Relaxed point defects in PrAlO3 (R-3c)

Each is one defect in a periodic cell, named by the atoms that it adds and removes. Nearby atoms may have rearranged, and its site needn't be the most stable one. Unless it was free, the lattice is the bulk crystal's, which may come from another functional.

One O vacancy (Al16O47Pr16, charge +2), loosely relaxed in r2SCAN:
79
Lattice="-5.3532 3.0907 8.6635 -5.3532 -3.0907 -8.6635 0 -6.1814 8.6635" pbc="T T T"
Pr -5.443 -3.095 -5.416
Al -5.351 -6.17 -4.327
O -3.866 -2.557 -3.351
O -6.579 -2.137 -3.25
O -5.577 -4.652 -3.234
Al -5.352 -3.105 -2.178
Pr -5.375 -6.18 -1.088
O -4.115 -4.036 -1.093
O -6.8 -3.677 -1.08
Pr -8.043 -1.565 -1.137
O -5.159 -1.551 -1.071
Pr -2.69 -1.53 -1.032
Al -5.351 -9.258 0.007
Al -2.686 -4.624 0
O -5.575 -7.719 1.072
O -3.923 -5.573 1.078
O -6.595 -5.222 1.091
O -8.263 -3.128 1.06
Pr -5.326 -3.108 1.068
O -2.874 -3.089 1.079
O -1.224 -0.957 1.079
O -3.905 -0.607 1.066
O -6.615 -0.868 1.223
O -9.214 -0.533 1.179
Al -8.057 -1.696 2.065
Al -5.349 -6.193 2.157
Al -2.667 -1.555 2.16
O -4.054 -7.24 3.204
Pr -8.029 -4.689 3.247
Pr -2.679 -4.592 3.244
O -1.417 -2.479 3.236
O -4.112 -2.162 3.236
Pr -5.215 0.005 3.245
O -2.536 0.003 3.242
O -6.768 -6.79 3.261
O -5.148 -4.647 3.256
O -6.83 -2.4 3.281
O -9.403 -2.022 3.298
Al -8.021 -7.719 4.332
Al -5.35 -3.086 4.336
Al -2.705 -7.576 4.431
O -6.617 0.854 5.259
O -8.23 -6.191 5.421
O -2.908 -6.154 5.449
Pr -5.394 -6.139 5.443
O -1.242 -4.06 5.397
O -6.611 -4.035 5.403
O -9.277 -3.706 5.412
O -3.915 -3.684 5.42
O -5.536 -1.566 5.429
Pr -2.671 -1.564 5.434
O -3.906 0.599 5.421
Pr -8.013 -1.609 5.491
Al -8.039 -4.648 6.491
Al -2.677 -4.625 6.504
Al -5.357 -0.016 6.479
O -6.799 -5.604 7.581
O -1.448 -5.585 7.584
O -9.467 -5.229 7.589
O -4.12 -5.224 7.587
O -7.82 -3.088 7.575
Pr -5.315 -3.097 7.579
O -2.465 -3.085 7.574
O -4.122 -0.951 7.575
O -6.797 -0.575 7.578
O -5.159 1.56 7.556
Al -5.357 -6.165 8.677
Al -2.677 -1.555 8.655
Pr -8.007 -4.567 9.667
O -5.541 -4.625 9.738
Pr -2.679 -4.614 9.723
O -3.918 -2.504 9.73
O -6.606 -2.149 9.746
Pr -5.397 -0.035 9.716
Al -5.351 -3.096 10.818
O -4.111 -4.01 11.925
O -6.832 -3.769 11.881
O -5.144 -1.524 11.89
Pr -5.329 -3.068 14.087

One O vacancy (Al40O119Pr40), relaxed in r2SCAN:
199
Lattice="-2.6766 -4.636 12.9952 8.0298 7.7267 8.6635 -13.383 1.5453 4.3317" pbc="T T T"
Al -0.003 0.002 0.002
O -2.454 0.001 3.249
Pr 0.015 0.002 3.25
O 1.241 2.128 3.239
Pr -5.351 0.003 3.251
Al -2.675 1.544 4.332
Al -8.027 1.554 4.333
Pr -2.677 -1.542 5.415
O -9.272 0.605 5.43
O -3.908 0.579 5.411
O -11.941 0.966 5.437
O -6.585 0.967 5.418
O -1.231 0.965 5.421
Pr -5.355 3.088 5.42
O -2.9 3.091 5.415
Pr -0.006 3.092 5.417
O 2.454 3.089 5.417
Al -5.357 0.005 6.502
Al -0.002 -0.001 6.498
Al -2.676 4.637 6.499
Al 2.678 4.636 6.499
O -4.125 -0.968 7.578
O -6.801 -0.574 7.588
O -1.446 -0.58 7.586
Pr -8.075 1.547 7.582
O -5.11 1.546 7.581
Pr -2.673 1.545 7.581
O 0.23 1.548 7.574
O -6.801 3.667 7.576
O -1.447 3.67 7.578
O 3.902 3.669 7.582
O -9.472 4.039 7.584
O -4.125 4.061 7.584
O 1.227 4.061 7.581
O 2.903 6.181 7.581
Pr 5.353 6.182 7.581
Al -8.023 -1.542 8.668
Al -2.677 -1.546 8.665
Al -10.712 3.105 8.671
Al -5.356 3.087 8.661
Al 0.002 3.092 8.663
O -3.903 -2.514 9.745
O -6.578 -2.127 9.749
O -13.608 -0.001 9.749
Pr -10.706 0.009 9.731
Pr -5.355 0.003 9.743
O -2.902 0 9.748
Pr 0 -0.003 9.75
O -11.941 2.126 9.724
O -6.584 2.124 9.746
O -1.226 2.124 9.743
O -9.271 2.487 9.733
O 1.451 2.511 9.746
Pr -8.026 4.627 9.745
O -5.581 4.635 9.747
Pr -2.677 4.635 9.747
O -0.224 4.637 9.749
Pr 2.677 4.637 9.747
O -3.902 6.76 9.749
O 1.449 6.763 9.749
O 6.8 6.76 9.742
O 4.126 7.146 9.748
O -1.23 -2.126 9.751
O -8.251 -0.006 9.755
O -3.906 2.513 9.752
O 5.13 4.634 9.75
O -1.227 7.151 9.751
Al -5.351 -3.09 10.831
Al -8.028 1.538 10.83
Al -2.675 1.546 10.83
Al 2.678 1.546 10.831
Al -5.352 6.181 10.831
Al -0.001 6.183 10.832
Al 5.355 6.184 10.831
O -10.477 -1.553 11.924
Pr -13.38 -1.543 11.913
Pr -8.03 -1.544 11.914
O -5.125 -1.545 11.913
Pr -2.673 -1.544 11.913
O -12.151 0.584 11.906
O -6.799 0.582 11.914
O -1.448 0.582 11.911
O -9.473 0.967 11.92
O -4.124 0.969 11.917
O 1.231 0.971 11.918
Pr -10.705 3.086 11.92
O -7.812 3.093 11.902
Pr -5.352 3.089 11.911
O -2.448 3.092 11.913
Pr 0.002 3.093 11.914
O 2.903 3.093 11.911
O -4.128 5.213 11.913
O 1.227 5.217 11.914
O -6.803 5.604 11.915
O -1.452 5.607 11.914
O 3.904 5.604 11.916
O -5.124 7.726 11.918
Pr -2.674 7.734 11.906
O 0.218 7.727 11.923
Al -10.705 -0.001 12.993
Al -5.351 0 12.996
Al 0.001 0 12.995
Al -8.031 4.636 12.995
Al -2.675 4.637 12.995
Al 2.677 4.637 12.997
Pr -10.706 -3.087 14.078
O -8.253 -3.09 14.079
Pr -5.354 -3.092 14.081
O -2.901 -3.09 14.08
O -11.936 -0.965 14.072
O -6.579 -0.967 14.076
O -1.229 -0.963 14.074
O -9.257 -0.577 14.084
O -3.904 -0.578 14.082
O -10.932 1.546 14.08
Pr -8.028 1.543 14.08
O -5.577 1.545 14.081
Pr -2.675 1.546 14.077
O -0.224 1.546 14.081
Pr 2.678 1.546 14.078
O -9.256 3.666 14.075
O -3.901 3.67 14.078
O 1.452 3.67 14.079
O -6.58 4.054 14.076
O -1.223 4.063 14.08
O 4.126 4.059 14.081
Pr -5.36 6.179 14.077
O -2.9 6.183 14.079
Pr 0.005 6.191 14.081
O 2.45 6.183 14.081
Al -13.382 -1.543 15.165
Al -8.027 -1.543 15.162
Al -2.676 -1.541 15.157
Al -5.351 3.091 15.162
Al 0.001 3.094 15.161
Al -2.683 7.714 15.155
O -12.15 -2.508 16.239
O -6.799 -2.509 16.242
O -9.474 -2.124 16.246
O -4.118 -2.124 16.249
O -13.154 0.011 16.232
Pr -10.705 0 16.244
O -7.801 0.003 16.244
Pr -5.352 0 16.245
O -2.446 0 16.244
Pr 0.005 0.002 16.239
O -9.478 2.125 16.243
O -4.124 2.126 16.245
O 1.227 2.125 16.245
O -6.8 2.516 16.247
O -1.448 2.515 16.246
O 3.903 2.512 16.247
Pr -8.029 4.637 16.246
O -5.125 4.64 16.242
O 0.224 4.642 16.243
Pr 2.679 4.638 16.246
O 5.581 4.636 16.245
O -6.797 6.762 16.242
O -1.443 6.782 16.243
O -14.829 -2.127 16.253
Pr -2.673 4.636 16.25
O -4.114 7.148 16.255
Al -8.028 1.547 17.328
Al -2.674 1.546 17.328
Al 2.678 1.544 17.33
Al -5.354 6.18 17.332
Pr -13.382 -1.553 18.428
O -10.928 -1.54 18.406
O -9.254 0.581 18.409
O -3.901 0.579 18.409
O 1.453 0.573 18.41
O -11.935 0.966 18.417
O -6.578 0.969 18.412
O -1.223 0.967 18.41
O -8.255 3.091 18.412
Pr -5.351 3.091 18.412
O -2.899 3.091 18.411
Pr 0.001 3.092 18.412
O 2.451 3.088 18.413
O -6.582 5.212 18.408
O -1.228 5.216 18.404
O -3.907 5.599 18.415
Al -10.699 -0.002 19.49
Al -8.03 4.636 19.494
Al -2.675 4.638 19.494
O -10.482 1.542 20.578
Pr -8.028 1.545 20.576
O -5.126 1.546 20.577
Pr -2.675 1.547 20.577
O -6.802 3.669 20.576
O -1.446 3.669 20.573
O 3.906 3.67 20.574
O -4.125 4.057 20.579
O 1.229 4.059 20.58
Al -5.352 3.092 21.66
Al 0.001 3.091 21.66
O -9.254 2.512 22.744
Pr -8.029 4.637 22.742
O -5.578 4.636 22.745

One O vacancy (Al40O119Pr40, charge +1, atomic moments summing to 0.4 μB), relaxed in r2SCAN:
199
Lattice="-2.6766 -4.636 12.9952 8.0298 7.7267 8.6635 -13.383 1.5453 4.3317" pbc="T T T"
Pr -5.347 0.002 3.249
Pr -0.034 -0.001 3.25
O 1.271 2.077 3.224
O -2.463 0 3.251
Al -13.375 1.548 4.343
Al -2.675 1.545 4.334
Al -8.025 1.554 4.337
Pr -2.677 -1.548 5.422
O -3.902 0.582 5.417
O -6.583 0.965 5.42
O -1.221 0.961 5.417
Pr -5.345 3.094 5.412
O -2.888 3.091 5.415
Pr -0.029 3.106 5.43
O 2.442 3.107 5.434
O -9.276 0.62 5.474
O -11.907 0.997 5.482
Al -5.348 0 6.5
Al 0.008 -0.006 6.49
Al -2.676 4.639 6.5
Al 2.677 4.648 6.508
O -4.121 -0.965 7.58
O -6.8 -0.581 7.584
O -1.439 -0.578 7.587
Pr -8.002 1.545 7.581
O -5.132 1.546 7.581
Pr -2.677 1.541 7.584
O 0.249 1.549 7.554
O -6.8 3.673 7.579
O -1.442 3.667 7.575
O 3.903 3.675 7.584
O -9.491 4.006 7.572
O -4.123 4.057 7.582
O 1.228 4.067 7.59
O 2.903 6.188 7.586
Pr 5.353 6.189 7.581
Al -8.024 -1.541 8.668
Al -2.673 -1.547 8.665
Al -5.349 3.091 8.663
Al 0.006 3.092 8.662
Al -10.72 3.183 8.724
O -3.901 -2.513 9.746
O -6.577 -2.133 9.745
O -2.897 -0.003 9.746
Pr 0 -0.004 9.746
O -11.908 2.091 9.679
O -6.584 2.124 9.741
O -1.221 2.117 9.733
O -9.277 2.467 9.684
O -3.903 2.508 9.747
O 1.455 2.507 9.742
O -5.578 4.635 9.745
Pr -2.674 4.632 9.747
Pr 2.679 4.64 9.749
O 6.81 6.761 9.747
O 4.129 7.143 9.749
O -1.225 -2.129 9.753
O -13.607 -0.007 9.754
Pr -10.696 -0.036 9.787
O -8.239 -0.01 9.759
Pr -5.346 -0.004 9.751
Pr -8.011 4.637 9.752
O -0.222 4.634 9.752
O 5.141 4.632 9.752
O -3.898 6.763 9.753
O 1.449 6.769 9.756
O -1.225 7.152 9.755
Al -5.346 -3.093 10.831
Al -8.027 1.536 10.825
Al -2.671 1.541 10.826
Al -5.345 6.179 10.833
Al 0 6.18 10.834
Al 5.355 6.18 10.831
O -10.477 -1.542 11.908
Pr -8.016 -1.548 11.92
O -5.128 -1.546 11.913
Pr -2.678 -1.543 11.909
O -12.145 0.585 11.904
O -6.796 0.588 11.916
O -1.44 0.578 11.906
O -9.474 0.97 11.913
O -4.119 0.962 11.917
O 1.237 0.964 11.917
Pr -10.696 3.089 11.947
O -7.826 3.1 11.881
Pr -5.352 3.079 11.911
O -2.442 3.084 11.906
Pr 0.006 3.091 11.91
O 2.903 3.092 11.911
O -4.127 5.202 11.906
O 1.23 5.219 11.917
O -6.799 5.604 11.917
O -1.451 5.602 11.915
O 3.911 5.598 11.917
O -5.107 7.721 11.938
Pr -2.667 7.728 11.88
O 0.207 7.722 11.939
Al -10.701 0 12.999
Al -5.348 -0.002 12.999
Al 0.005 0.005 12.993
Al -8.034 4.635 12.991
Al -2.676 4.623 12.987
Al 2.682 4.635 12.997
Pr -10.697 -3.089 14.078
O -8.247 -3.09 14.082
Pr -5.354 -3.091 14.076
O -2.899 -3.089 14.077
O -11.932 -0.966 14.074
O -6.577 -0.968 14.075
O -1.228 -0.956 14.077
O -9.255 -0.582 14.08
O -3.902 -0.584 14.088
O -10.928 1.545 14.078
Pr -8.02 1.541 14.082
O -5.572 1.538 14.085
Pr -2.675 1.539 14.073
O -0.216 1.545 14.08
Pr 2.684 1.548 14.078
O -9.256 3.664 14.07
O -3.9 3.659 14.071
O 1.451 3.675 14.08
O -6.583 4.04 14.069
O -1.225 4.059 14.078
O 4.127 4.054 14.082
Pr -5.383 6.161 14.065
O -2.913 6.16 14.066
Pr 0.022 6.178 14.073
O 2.457 6.183 14.079
Al -2.69 7.634 15.102
Al -2.667 -1.552 15.16
Al -13.378 -1.546 15.159
Al -8.023 -1.544 15.162
Al -10.701 3.09 15.164
Al -5.344 3.088 15.158
Al 0.002 3.096 15.158
O -12.148 -2.514 16.244
O -6.794 -2.506 16.245
O -9.471 -2.129 16.245
O -13.15 -0.003 16.247
Pr -10.691 0.004 16.24
O -7.801 0.005 16.243
Pr -5.348 -0.003 16.242
Pr 0.011 0.023 16.235
O -9.47 2.128 16.242
O -4.113 2.127 16.244
O 1.232 2.135 16.246
O -1.44 2.503 16.244
O 3.908 2.503 16.248
Pr 2.68 4.633 16.249
O 5.581 4.634 16.244
O -5.112 4.655 16.225
O 0.209 4.652 16.235
O -6.784 6.768 16.239
O -14.82 -2.13 16.257
O -4.106 -2.134 16.253
O -2.436 -0.019 16.258
O -6.79 2.52 16.251
Pr -8.027 4.637 16.251
Pr -2.665 4.614 16.255
O -1.462 6.817 16.257
O -4.083 7.197 16.272
Al -8.023 1.549 17.329
Al -2.668 1.542 17.331
Al 2.68 1.544 17.333
Al -5.345 6.186 17.329
Pr -13.373 -1.511 18.37
O -10.918 -1.539 18.404
O -9.254 0.584 18.41
O -3.902 0.584 18.41
O 1.452 0.575 18.411
O -11.936 0.963 18.42
O -6.578 0.965 18.413
O -1.222 0.974 18.416
O -8.251 3.09 18.412
Pr -5.351 3.09 18.412
O -2.893 3.092 18.408
Pr 0.007 3.095 18.417
O 2.459 3.088 18.415
O -6.579 5.213 18.401
O -1.232 5.22 18.4
O -3.907 5.59 18.411
Al -10.7 -0.004 19.489
Al -8.026 4.634 19.493
Al -2.674 4.631 19.496
O -10.495 1.533 20.586
Pr -8.028 1.549 20.573
O -5.126 1.545 20.579
Pr -2.672 1.549 20.582
O -6.797 3.671 20.575
O -1.442 3.675 20.576
O 3.916 3.669 20.575
O -4.12 4.056 20.581
O 1.236 4.056 20.581
Pr -5.355 6.179 20.577
Al -5.35 3.091 21.657
Al 0.005 3.093 21.663
Pr -8.029 4.638 22.742
O -5.574 4.633 22.747
O -9.251 2.509 22.751
